Relaxed structures from a DFT study of these cases:
- a top Cu atom (originally bonded to 4 Cl) carrying 1 py (py = pyridine) on CuCl2(001)
- the reaction Cu(py)* + pyridine(g) → Cu(py)2* (py = pyridine) at a top Cu atom (originally bonded to 4 Cl) on CuCl2(001)
- the reaction Cu(py)2* + 2 Cl* → Cu vacancy + CuCl2(py)2(g) (py = pyridine) at a top Cu atom (originally bonded to 4 Cl) on CuCl2(001)
- the reaction Cu* + 2 Cl* → Cu vacancy + CuCl2(g) at a top Cu atom (originally bonded to 4 Cl) on CuCl2(001)
- the reaction Cu* + 2 Cl* + 2 pyridine(g) → Cu vacancy + CuCl2(py)2(g) (py = pyridine) at a top Cu atom (originally bonded to 4 Cl) on CuCl2(001)
- the etch reaction CuCl2(s) + 2 pyridine(g) → CuCl2(py)2(g) (py = pyridine) of bulk CuCl2 (C2/m)
- a top Cu atom (originally bonded to 4 Cl) carrying 2 py (py = pyridine) on CuCl2(001)

They can include metastable forms and reference structures, such as a clean host or a free molecule. Learned potentials proposed many of the starting structures, and made any amorphous part.

A slab (C10Cl60Cu30H10N2, net moment 30 μB), relaxed in r2SCAN+rVV10 with the first 30 atoms held:
112
Lattice="13.0369 0 0 -2.5868 12.7777 0 0 0 27.5" pbc="T T F"
Cl 9.778 0.508 6
Cl 6.129 1.36 6
Cl 2.48 2.212 6.001
Cl 11.868 3.064 6
Cl 8.219 3.916 6
Cl 4.57 4.767 6.001
Cl 0.921 5.619 6
Cl 10.309 6.471 6
Cl 6.66 7.323 6.001
Cl 3.011 8.175 6
Cl -0.638 9.027 6
Cl 8.75 9.879 6
Cl 5.101 10.73 6
Cl 1.452 11.582 6
Cl -2.197 12.434 6.001
Cu 4.473 0.582 7.36
Cu 0.824 1.434 7.36
Cu 10.212 2.286 7.36
Cu 6.563 3.138 7.36
Cu 2.914 3.989 7.36
Cu -0.735 4.841 7.36
Cu 8.653 5.693 7.36
Cu 5.004 6.545 7.36
Cu 1.355 7.397 7.36
Cu 10.743 8.249 7.36
Cu 7.094 9.1 7.36
Cu 3.445 9.952 7.36
Cu -0.204 10.804 7.36
Cu 9.184 11.656 7.36
Cu 5.535 12.508 7.36
Cl 12.204 0.659 8.72
Cl 8.558 1.506 8.721
Cl 4.906 2.359 8.719
Cl 1.254 3.213 8.719
Cl 10.646 4.062 8.721
Cl 6.998 4.913 8.716
Cl 3.338 5.771 8.711
Cl -0.303 6.619 8.718
Cl 9.088 7.471 8.714
Cl 5.442 8.319 8.72
Cl 1.787 9.176 8.718
Cl -1.86 10.029 8.718
Cl 7.521 10.889 8.709
Cl 3.879 11.731 8.719
Cl 0.23 12.583 8.719
Cl 4.882 0.25 11.746
Cl 7.008 2.758 11.741
Cl 3.288 3.615 11.735
Cl 8.971 5.447 11.747
Cl 5.4 6.067 11.697
Cl 11.173 7.938 11.744
Cl 7.652 8.818 11.67
Cl 0.197 10.506 11.747
Cl 9.622 11.366 11.74
Cl 1.217 1.11 11.755
Cl 10.58 1.992 11.791
Cl -0.394 4.539 11.779
Cl 1.712 7.074 11.752
Cl 3.804 9.667 11.762
Cl 5.965 12.161 11.812
Cu 7.096 4.8 12.831
Cu 9.243 7.432 12.863
Cu 3.717 5.458 13.017
Cu 12.591 0.348 13.103
Cu 8.931 1.203 13.147
Cu 5.295 2.048 13.055
Cu 1.629 2.89 13.099
Cu 10.987 3.778 13.144
Cu 0.036 6.335 13.112
Cu 2.224 8.824 13.134
Cu -1.458 9.738 13.086
Cu 7.95 10.511 13.057
Cu 4.296 11.376 13.141
Cu 0.634 12.276 13.101
Cl 5.753 3.83 14.404
Cl 7.702 6.569 14.411
Cl 4 7.239 14.41
Cl 7.31 0.374 14.527
Cl 3.683 1.265 14.48
Cl -0.008 2.107 14.489
Cl 9.363 2.978 14.523
Cl 2.087 4.655 14.455
Cl 11.448 5.538 14.506
Cl 0.519 8.093 14.494
Cl 9.934 8.957 14.455
Cl 6.329 9.797 14.535
Cl 2.629 10.623 14.515
Cl -0.999 11.491 14.487
Cl 8.372 12.305 14.46
Cu 6.053 7.766 15.596
H 4.009 5.87 16.603
H 3.317 8.243 16.683
N 6.037 6.17 16.837
C 4.909 5.484 17.064
H 8.081 6.287 17.119
N 5.233 8.91 17.057
C 7.191 5.712 17.343
C 3.913 8.935 17.265
H 7.076 9.743 17.474
C 6.019 9.776 17.711
C 4.9 4.305 17.791
H 3.969 3.768 17.913
C 7.26 4.542 18.075
C 3.327 9.835 18.142
C 6.096 3.818 18.294
H 2.251 9.84 18.253
H 8.22 4.199 18.436
C 5.508 10.695 18.608
H 6.125 2.882 18.836
C 4.136 10.729 18.823
H 6.178 11.382 19.106
H 3.704 11.453 19.503

A slab (C10Cl60Cu30H10N2, net moment 29.8 μB), relaxed in r2SCAN+rVV10 with the first 30 atoms held:
112
Lattice="13.0369 0 0 -2.5868 12.7777 0 0 0 27.5" pbc="T T F"
Cl 9.778 0.508 6
Cl 6.129 1.36 6
Cl 2.48 2.212 6.001
Cl 11.868 3.064 6
Cl 8.219 3.916 6
Cl 4.57 4.767 6.001
Cl 0.921 5.619 6
Cl 10.309 6.471 6
Cl 6.66 7.323 6.001
Cl 3.011 8.175 6
Cl -0.638 9.027 6
Cl 8.75 9.879 6
Cl 5.101 10.73 6
Cl 1.452 11.582 6
Cl -2.197 12.434 6.001
Cu 4.473 0.582 7.36
Cu 0.824 1.434 7.36
Cu 10.212 2.286 7.36
Cu 6.563 3.138 7.36
Cu 2.914 3.989 7.36
Cu -0.735 4.841 7.36
Cu 8.653 5.693 7.36
Cu 5.004 6.545 7.36
Cu 1.355 7.397 7.36
Cu 10.743 8.249 7.36
Cu 7.094 9.1 7.36
Cu 3.445 9.952 7.36
Cu -0.204 10.804 7.36
Cu 9.184 11.656 7.36
Cu 5.535 12.508 7.36
Cl 12.205 0.658 8.719
Cl 8.556 1.508 8.719
Cl 4.904 2.359 8.717
Cl 1.256 3.211 8.719
Cl 10.649 4.061 8.718
Cl 6.995 4.915 8.714
Cl 3.342 5.768 8.714
Cl -0.301 6.619 8.72
Cl 9.087 7.472 8.714
Cl 5.447 8.315 8.723
Cl 1.791 9.173 8.721
Cl -1.86 10.029 8.717
Cl 7.526 10.884 8.714
Cl 3.881 11.728 8.721
Cl 0.23 12.582 8.719
Cl 1.215 1.113 11.726
Cl 6.934 2.807 11.738
Cl 3.286 3.625 11.734
Cl 9.051 5.367 11.674
Cl 11.141 7.95 11.735
Cl 9.615 11.364 11.733
Cl 4.848 0.277 11.753
Cl 10.568 2.003 11.755
Cl -0.388 4.547 11.753
Cl 5.386 6.073 11.766
Cl 1.735 7.066 11.767
Cl 7.635 8.819 11.763
Cl 3.85 9.62 11.785
Cl 0.173 10.499 11.75
Cl 5.933 12.201 11.767
Cu 7.165 4.776 12.869
Cu 9.256 7.334 12.865
Cu 12.586 0.369 13.072
Cu 8.909 1.227 13.107
Cu 5.272 2.064 13.099
Cu 1.614 2.894 13.072
Cu 10.95 3.814 13.087
Cu 3.739 5.421 13.078
Cu 0.042 6.327 13.104
Cu 2.202 8.838 13.11
Cu -1.496 9.729 13.094
Cu 7.946 10.561 13.079
Cu 4.293 11.388 13.113
Cu 0.608 12.273 13.104
Cl 7.776 6.412 14.305
Cl 2.06 4.641 14.442
Cl 2.569 10.667 14.434
Cl 8.376 12.361 14.442
Cl 7.264 0.424 14.483
Cl 3.646 1.254 14.492
Cl -0.014 2.119 14.46
Cl 9.363 2.978 14.491
Cl 5.725 3.82 14.483
Cl 11.454 5.537 14.49
Cl 0.501 8.1 14.479
Cl 9.913 8.935 14.478
Cl -1.026 11.481 14.49
Cl 3.935 7.166 14.601
Cl 6.275 10.015 14.594
Cu 5.365 8.376 15.849
H 5.376 5.75 16.99
N 6.599 7.415 16.986
H 2.744 7.84 17.045
H 7.963 8.966 16.952
N 4.12 9.379 17.046
H 5.347 11.04 17.041
C 6.375 6.11 17.207
C 7.827 7.917 17.185
C 2.901 8.881 17.299
C 4.36 10.675 17.296
C 7.381 5.258 17.621
C 8.88 7.121 17.6
H 7.167 4.205 17.743
H 9.864 7.558 17.704
C 8.658 5.768 17.81
C 1.876 9.666 17.798
C 3.384 11.519 17.795
H 3.614 12.565 17.945
H 0.899 9.227 17.951
C 2.117 11.01 18.04
H 9.475 5.114 18.088
H 1.323 11.656 18.394

A slab (C10Cl60Cu30H10N2, net moment 30 μB), relaxed in r2SCAN+rVV10 with the first 30 atoms held:
112
Lattice="13.0369 0 0 -2.5868 12.7777 0 0 0 27.5" pbc="T T F"
Cl 9.778 0.508 6
Cl 6.129 1.36 6
Cl 2.48 2.212 6.001
Cl 11.868 3.064 6
Cl 8.219 3.916 6
Cl 4.57 4.767 6.001
Cl 0.921 5.619 6
Cl 10.309 6.471 6
Cl 6.66 7.323 6.001
Cl 3.011 8.175 6
Cl -0.638 9.027 6
Cl 8.75 9.879 6
Cl 5.101 10.73 6
Cl 1.452 11.582 6
Cl -2.197 12.434 6.001
Cu 4.473 0.582 7.36
Cu 0.824 1.434 7.36
Cu 10.212 2.286 7.36
Cu 6.563 3.138 7.36
Cu 2.914 3.989 7.36
Cu -0.735 4.841 7.36
Cu 8.653 5.693 7.36
Cu 5.004 6.545 7.36
Cu 1.355 7.397 7.36
Cu 10.743 8.249 7.36
Cu 7.094 9.1 7.36
Cu 3.445 9.952 7.36
Cu -0.204 10.804 7.36
Cu 9.184 11.656 7.36
Cu 5.535 12.508 7.36
Cl 12.206 0.656 8.722
Cl 8.561 1.505 8.723
Cl 4.906 2.36 8.718
Cl 1.256 3.21 8.72
Cl 10.65 4.059 8.722
Cl 7 4.912 8.715
Cl 3.339 5.769 8.712
Cl -0.301 6.617 8.72
Cl 9.088 7.471 8.716
Cl 5.444 8.317 8.723
Cl 1.787 9.175 8.717
Cl -1.861 10.029 8.718
Cl 7.526 10.883 8.715
Cl 3.879 11.732 8.718
Cl 0.229 12.584 8.719
Cl 4.857 0.263 11.733
Cl 7.001 2.753 11.735
Cl 3.282 3.621 11.743
Cl 9.024 5.395 11.706
Cl 5.438 6.025 11.695
Cl 11.185 7.925 11.715
Cl 3.774 9.698 11.719
Cl 0.193 10.507 11.724
Cl 1.194 1.107 11.78
Cl 10.595 1.975 11.796
Cl -0.368 4.526 11.775
Cl 1.753 7.066 11.758
Cl 7.632 8.784 11.752
Cl 9.586 11.348 11.785
Cl 5.968 12.161 11.808
Cu 7.169 4.751 12.863
Cu 9.28 7.354 12.854
Cu 3.784 5.449 13.043
Cu -1.477 9.742 13.038
Cu 12.574 0.334 13.145
Cu 8.929 1.201 13.138
Cu 5.288 2.044 13.055
Cu 1.632 2.896 13.113
Cu 10.998 3.775 13.133
Cu 0.059 6.326 13.099
Cu 2.193 8.866 13.091
Cu 7.898 10.496 13.123
Cu 4.293 11.374 13.133
Cu 0.626 12.272 13.095
Cl 5.739 3.812 14.412
Cl 7.793 6.426 14.406
Cl 4.101 7.329 14.382
Cl 9.946 8.936 14.417
Cl 7.289 0.393 14.503
Cl 3.666 1.26 14.475
Cl 0.002 2.111 14.512
Cl 9.38 2.965 14.518
Cl 2.121 4.686 14.454
Cl 11.474 5.533 14.498
Cl 0.539 8.083 14.475
Cl 6.164 9.819 14.542
Cl 2.597 10.641 14.487
Cl -1.009 11.471 14.471
Cl 8.354 12.282 14.514
Cu 5.986 7.724 15.604
H 8.859 7.619 16.57
H 3.522 6.328 16.656
N 5.57 6.127 16.807
C 4.319 5.707 17.04
H 7.587 5.738 17.027
N 7.095 8.576 17.046
C 6.591 5.378 17.247
C 8.411 8.392 17.182
H 5.43 9.671 17.591
C 4.05 4.513 17.688
H 3.021 4.204 17.816
C 6.493 9.54 17.759
C 6.402 4.175 17.902
C 9.182 9.18 18.023
C 5.107 3.726 18.116
H 10.25 9.019 18.069
H 7.263 3.592 18.2
H 4.925 2.772 18.595
C 7.191 10.354 18.629
C 8.563 10.18 18.755
H 6.666 11.127 19.174
H 9.142 10.823 19.405

A slab (C10Cl60Cu30H10N2, net moment 30 μB), relaxed in r2SCAN+rVV10 with the first 30 atoms held:
112
Lattice="13.0369 0 0 -2.5868 12.7777 0 0 0 27.5" pbc="T T F"
Cl 9.778 0.508 6
Cl 6.129 1.36 6
Cl 2.48 2.212 6.001
Cl 11.868 3.064 6
Cl 8.219 3.916 6
Cl 4.57 4.767 6.001
Cl 0.921 5.619 6
Cl 10.309 6.471 6
Cl 6.66 7.323 6.001
Cl 3.011 8.175 6
Cl -0.638 9.027 6
Cl 8.75 9.879 6
Cl 5.101 10.73 6
Cl 1.452 11.582 6
Cl -2.197 12.434 6.001
Cu 4.473 0.582 7.36
Cu 0.824 1.434 7.36
Cu 10.212 2.286 7.36
Cu 6.563 3.138 7.36
Cu 2.914 3.989 7.36
Cu -0.735 4.841 7.36
Cu 8.653 5.693 7.36
Cu 5.004 6.545 7.36
Cu 1.355 7.397 7.36
Cu 10.743 8.249 7.36
Cu 7.094 9.1 7.36
Cu 3.445 9.952 7.36
Cu -0.204 10.804 7.36
Cu 9.184 11.656 7.36
Cu 5.535 12.508 7.36
Cl 12.207 0.655 8.722
Cl 8.56 1.504 8.723
Cl 4.905 2.359 8.718
Cl 1.257 3.209 8.721
Cl 10.651 4.059 8.723
Cl 6.999 4.912 8.715
Cl 3.339 5.769 8.711
Cl -0.299 6.617 8.721
Cl 9.088 7.471 8.716
Cl 5.445 8.316 8.722
Cl 1.788 9.175 8.719
Cl -1.86 10.029 8.718
Cl 7.527 10.883 8.715
Cl 3.88 11.732 8.719
Cl 0.229 12.582 8.718
Cl 4.818 0.293 11.735
Cl 6.966 2.78 11.734
Cl 8.991 5.425 11.705
Cl 5.405 6.061 11.694
Cl 11.149 7.959 11.722
Cl 3.74 9.733 11.733
Cl 0.156 10.537 11.733
Cl 1.16 1.147 11.784
Cl 10.56 2.013 11.805
Cl 3.245 3.665 11.751
Cl -0.402 4.565 11.786
Cl 1.721 7.102 11.776
Cl 7.59 8.824 11.767
Cl 9.551 11.384 11.793
Cl 5.932 12.196 11.821
Cu 7.135 4.779 12.857
Cu 9.243 7.387 12.854
Cu -1.52 9.775 13.046
Cu 12.542 0.374 13.15
Cu 8.891 1.241 13.145
Cu 5.246 2.076 13.053
Cu 1.599 2.935 13.123
Cu 10.961 3.814 13.141
Cu 3.758 5.491 13.053
Cu 0.027 6.361 13.115
Cu 2.159 8.902 13.107
Cu 7.865 10.537 13.135
Cu 4.257 11.41 13.146
Cu 0.587 12.306 13.099
Cl 5.699 3.845 14.407
Cl 7.756 6.445 14.393
Cl 4.083 7.371 14.393
Cl 9.902 8.97 14.428
Cl 7.255 0.43 14.514
Cl 3.626 1.295 14.477
Cl -0.032 2.15 14.519
Cl 9.342 3.006 14.525
Cl 2.095 4.726 14.466
Cl 11.438 5.569 14.511
Cl 0.504 8.119 14.49
Cl 2.562 10.68 14.499
Cl -1.048 11.507 14.475
Cl 8.321 12.324 14.52
Cl 6.141 9.857 14.569
Cu 5.979 7.758 15.613
H 8.846 7.443 16.566
H 3.496 6.451 16.707
N 5.538 6.166 16.815
H 7.54 5.685 16.986
N 7.17 8.557 17.025
C 4.275 5.797 17.074
C 6.535 5.372 17.232
C 8.461 8.246 17.181
H 5.614 9.809 17.551
C 3.97 4.615 17.729
C 6.654 9.572 17.735
C 6.31 4.178 17.892
H 2.933 4.349 17.878
C 9.288 8.944 18.047
C 5.002 3.784 18.135
H 10.334 8.676 18.109
H 7.152 3.56 18.17
H 4.791 2.837 18.617
C 7.413 10.306 18.626
C 8.758 9.993 18.779
H 6.957 11.124 19.167
H 9.384 10.569 19.449
